Relaxed structures from a DFT study of gaseous FSO3H; name: fluorosulfonic acid

They can include metastable forms and fragments. An ion may have rearranged or come apart. Learned potentials proposed many of the starting structures.

The neutral form of the molecule with SMILES FS(O)(=O)=O (1 F, 1 H, 3 O and 1 S atoms, singlet), relaxed in ωB97X-D3(BJ):
6
pbc="F F F"
F -1.143 1.08 0.065
S -0.341 -0.252 -0.044
O 1.049 0.337 -0.469
O -0.259 -0.775 1.269
O -0.865 -0.955 -1.145
H 1.559 0.564 0.323

The cation of the molecule with SMILES FS(O)(=O)=O (1 F, 1 H, 3 O and 1 S atoms, charge +1, doublet), relaxed in ωB97X-D3(BJ):
6
pbc="F F F"
F 1.555 0.529 -0.326
S 0.289 -0.192 -0.02
O -0.643 0.992 -0.028
O 0.376 -0.916 1.226
O 0.012 -1.213 -1.006
H -1.589 0.8 0.155

The anion of the molecule with SMILES FS(O)(=O)=O (1 F, 1 H, 3 O and 1 S atoms, charge -1, doublet), relaxed in ωB97X-D3(BJ):
6
pbc="F F F"
F -1.717 1.852 -0.551
S 0.604 -0.876 -0.05
O 0.377 0.596 0.052
O -0.343 -1.667 0.741
O 2.017 -1.231 0.115
H -0.938 1.327 -0.307

The neutral form of the molecule with SMILES [O]S(=O)(=O)F (1 F, 3 O and 1 S atoms, doublet), relaxed in ωB97X-D3(BJ):
5
pbc="F F F"
O 1.317 0.543 -0.252
S 0.019 -0.09 -0.041
O 0.081 -0.447 1.374
O -0.409 -1.07 -0.962
F -1.008 1.063 -0.119

The cation of the molecule with SMILES [O]S(=O)(=O)F (1 F, 3 O and 1 S atoms, charge +1, singlet), relaxed in ωB97X-D3(BJ):
5
pbc="F F F"
O 1.274 0.423 0.126
S -0.129 -0.104 -0.164
O 0.388 -0.269 1.263
O -0.476 -1.111 -1.047
F -1.058 1.061 -0.178

The anion of the molecule with SMILES [O]S(=O)(=O)F (1 F, 3 O and 1 S atoms, charge -1, singlet), relaxed in ωB97X-D3(BJ):
5
pbc="F F F"
O 1.294 0.624 -0.358
S 0.101 -0.099 0.014
O -0.008 -0.448 1.411
O -0.331 -1.113 -0.918
F -1.057 1.037 -0.149

The neutral form of the molecule with SMILES O=S(O)F (1 F, 1 H, 2 O and 1 S atoms, singlet), relaxed in ωB97X-D3(BJ):
5
pbc="F F F"
O -0.926 1.071 0.486
S -0.642 0.012 -0.439
O 0.942 -0.039 -0.645
F -0.754 -1.333 0.44
H 1.381 0.288 0.158

The cation of the molecule with SMILES O=S(O)F (1 F, 1 H, 2 O and 1 S atoms, charge +1, doublet), relaxed in ωB97X-D3(BJ):
5
pbc="F F F"
O -1.151 0.996 0.47
S -0.495 -0.006 -0.287
O 1.019 -0.197 -0.085
F -0.924 -1.42 0.041
H 1.551 0.628 -0.138

The anion of the molecule with SMILES O=S(O)F (1 F, 1 H, 2 O and 1 S atoms, charge -1, doublet), relaxed in ωB97X-D3(BJ):
5
pbc="F F F"
O -1.144 2.182 -0.481
S -0.992 0.702 -0.361
O 0.41 0.305 0.087
F 0.991 -2.066 0.454
H 0.735 -1.123 0.301
